Relaxed structures: I4/mcm Hf2Si(001) on P42/mnm RuO2(110)

1 cell of Hf2Si(001) on 2 of RuO2(110), with [010] along [001]; the film is strained by −3.3% and −4.9% in the plane and +3.0% along its normal. The learned potential PET-MAD placed the film on the substrate, for up to three pairs of terminations. DFT then relaxed up to 6 Å on each side of the interface, with the rest of the substrate held and the rest of the film rigid, and the same atoms of each slab alone.

The interface (20 Hf, 32 O, 16 Ru and 10 Si atoms), relaxed in r2SCAN+rVV10:
78
Lattice="6.2205 0 0 0 6.3195 0 0 0 38.4" pbc="T T F"
O 3.106 0.005 6.759
O 6.216 0.005 6.759
Ru 1.553 0.001 7.851
Ru 4.663 0.001 7.851
O 1.556 1.961 7.883
O 4.666 1.961 7.883
O 1.558 4.363 7.882
O 4.668 4.363 7.882
Ru 0.002 3.162 8.027
Ru 3.112 3.162 8.027
O 0.002 0.001 9.141
O 3.112 0.001 9.141
O 3.109 3.159 9.897
O 6.219 3.159 9.897
Ru 0.001 0.002 11.081
Ru 3.112 0.002 11.081
O 1.556 1.221 11.096
O 4.667 1.221 11.096
Ru 1.555 3.16 11.111
Ru 4.665 3.16 11.111
O 1.557 5.1 11.097
O 4.667 5.1 11.097
O 0 3.16 12.33
O 3.11 3.16 12.33
O 0 0 13.031
O 3.11 0 13.031
O 1.551 1.906 14.194
O 4.665 1.907 14.207
Ru 3.107 3.128 14.216
Ru 6.218 3.131 14.213
O 1.557 4.378 14.285
O 4.66 4.379 14.293
Ru 1.557 6.309 14.307
Ru 4.664 6.311 14.31
O 0.024 0.053 15.549
O 3.098 0.071 15.536
O 3.087 2.933 16.132
O 6.218 2.981 16.116
Ru 4.651 3.003 17.249
Ru 1.532 3.035 17.275
O 4.645 4.949 17.444
O 1.534 4.978 17.405
Ru 3.099 6.125 17.644
Ru 6.182 6.184 17.647
O 1.549 1.175 17.98
O 4.678 1.164 18.047
O 3.05 3.106 18.715
O 0.009 3.427 18.771
Hf 4.465 4.332 19.547
Hf 1.401 4.937 19.555
Hf 0.2 1.615 19.671
Hf 3.325 1.106 19.756
Si 5.457 6.09 21.21
Si 2.235 3.014 21.297
Hf 4.459 1.974 22.435
Hf 1.359 0.788 22.463
Hf 0.141 3.978 22.549
Hf 3.296 5.13 22.477
Si 2.305 2.969 23.794
Si 5.421 6.146 23.808
Hf 3.28 0.817 25.126
Hf 0.172 1.975 25.125
Hf 4.455 3.969 25.128
Hf 1.344 5.138 25.126
Si 2.311 2.975 26.454
Si 5.422 6.136 26.452
Hf 1.342 0.814 27.8
Hf 4.452 1.977 27.796
Hf 0.171 3.977 27.8
Hf 3.281 5.135 27.796
Si 2.313 2.974 29.13
Si 5.42 6.137 29.13
Hf 3.342 0.88 30.483
Hf 0.231 1.916 30.481
Hf 4.393 4.038 30.479
Hf 1.282 5.075 30.474
Si 2.312 2.981 31.687
Si 5.425 6.136 31.688

The strained slab of I4/mcm Hf2Si(001) alone (20 Hf and 10 Si atoms), relaxed in r2SCAN+rVV10:
30
Lattice="6.2205 0 0 0 6.3195 0 0 0 25.6" pbc="T T F"
Hf 3.35 0.884 6.855
Hf 0.24 1.946 6.857
Hf 4.425 4.042 6.857
Hf 1.317 5.107 6.859
Si 2.333 2.994 8.163
Si 5.442 6.154 8.162
Hf 1.357 0.838 9.498
Hf 4.468 1.99 9.498
Hf 0.197 3.998 9.498
Hf 3.307 5.15 9.498
Si 2.332 2.995 10.834
Si 5.441 6.153 10.836
Hf 3.3 0.836 12.165
Hf 0.192 1.995 12.163
Hf 4.475 3.988 12.166
Hf 1.365 5.158 12.164
Si 2.331 2.994 13.493
Si 5.442 6.155 13.491
Hf 1.362 0.833 14.838
Hf 4.472 1.996 14.835
Hf 0.191 3.996 14.838
Hf 3.301 5.154 14.835
Si 2.333 2.994 16.168
Si 5.441 6.157 16.169
Hf 3.363 0.899 17.521
Hf 0.251 1.935 17.519
Hf 4.413 4.058 17.517
Hf 1.302 5.095 17.513
Si 2.332 3 18.725
Si 5.445 6.155 18.727

The interface (20 Hf, 32 O, 16 Ru and 10 Si atoms), relaxed in r2SCAN+rVV10:
78
Lattice="6.2205 0 0 0 6.3195 0 0 0 38.4" pbc="T T F"
O 3.106 0.005 6.537
O 6.216 0.005 6.537
Ru 1.553 0.001 7.629
Ru 4.663 0.001 7.629
O 1.556 1.961 7.661
O 4.666 1.961 7.661
O 1.558 4.363 7.66
O 4.668 4.363 7.66
Ru 0.002 3.162 7.806
Ru 3.112 3.162 7.806
O 0.002 0.001 8.919
O 3.112 0.001 8.919
O 3.109 3.159 9.675
O 6.219 3.159 9.675
Ru 0.001 0.002 10.859
Ru 3.112 0.002 10.859
O 1.556 1.221 10.874
O 4.667 1.221 10.874
Ru 1.555 3.16 10.889
Ru 4.665 3.16 10.889
O 1.557 5.1 10.875
O 4.667 5.1 10.875
O 0 3.16 12.108
O 3.11 3.16 12.108
O 0 0 12.809
O 3.11 0 12.809
Ru 3.126 3.141 14.029
O 1.566 4.36 14
O 4.682 4.356 14.003
Ru 1.53 6.289 14.026
Ru 4.686 6.282 14.027
O 1.558 1.914 14.062
O 4.685 1.907 14.092
Ru 0.019 3.143 14.107
O 3.103 6.183 15.138
O 6.201 6.19 15.283
O 0.062 3.346 16.012
O 3.173 3.265 15.976
O 1.637 1.267 16.733
Ru 3.284 0.02 17.002
O 4.722 1.323 17.023
Ru 1.742 3.213 17.264
Ru 4.552 3.223 17.307
Ru 0.06 0.161 17.388
O 1.677 5.157 17.517
O 4.658 5.24 17.9
Si 2.018 1.153 18.464
O 0.049 3.438 18.477
Hf 0.92 5.002 19.512
Hf 4.273 6.193 19.768
Hf 0.023 2 19.897
Hf 3.289 2.928 19.86
O 2.795 4.838 20.254
Si 2.071 0.984 21.283
Si 5.319 4.058 21.354
Hf 3.078 5.085 22.496
Hf 4.255 1.876 22.555
Hf 6.216 6.23 22.553
Hf 1.148 3.04 22.67
Si 2.125 0.885 23.917
Si 5.213 4.07 23.9
Hf 6.195 1.897 25.226
Hf 3.087 3.056 25.224
Hf 1.149 5.049 25.228
Hf 4.259 6.219 25.225
Si 2.118 0.896 26.539
Si 5.226 4.056 26.572
Hf 4.251 1.887 27.903
Hf 1.153 3.049 27.899
Hf 3.078 5.063 27.903
Hf 6.204 6.223 27.899
Si 5.227 4.056 29.158
Si 2.115 0.897 29.25
Hf 0.008 1.988 30.538
Hf 3.167 3.032 30.535
Hf 1.063 5.081 30.536
Hf 4.225 6.129 30.536
Si 2.119 0.899 31.769

The strained slab of I4/mcm Hf2Si(001) alone (20 Hf and 10 Si atoms), relaxed in r2SCAN+rVV10:
30
Lattice="6.2205 0 0 0 6.3195 0 0 0 26.88" pbc="T T F"
Si 2.185 0.594 6.911
Hf 0.05 1.669 8.165
Hf 3.228 2.755 8.163
Hf 1.142 4.754 8.163
Hf 4.32 5.839 8.165
Si 2.185 0.594 9.396
Si 5.295 3.754 9.484
Hf 4.312 1.586 10.755
Hf 1.221 2.742 10.756
Hf 3.148 4.766 10.756
Hf 0.058 5.922 10.755
Si 2.184 0.593 12.133
Si 5.295 3.755 12.091
Hf 0.042 1.596 13.439
Hf 3.155 2.755 13.437
Hf 1.217 4.748 13.44
Hf 4.327 5.918 13.438
Si 2.186 0.595 14.752
Si 5.294 3.755 14.785
Hf 4.319 1.586 16.116
Hf 1.221 2.748 16.112
Hf 3.146 4.762 16.115
Hf 0.051 5.922 16.112
Si 5.295 3.755 17.371
Si 2.183 0.596 17.463
Hf 3.235 2.731 18.747
Hf 1.131 4.78 18.749
Hf 4.293 5.828 18.749
Hf 0.076 1.687 18.751
Si 2.187 0.598 19.982
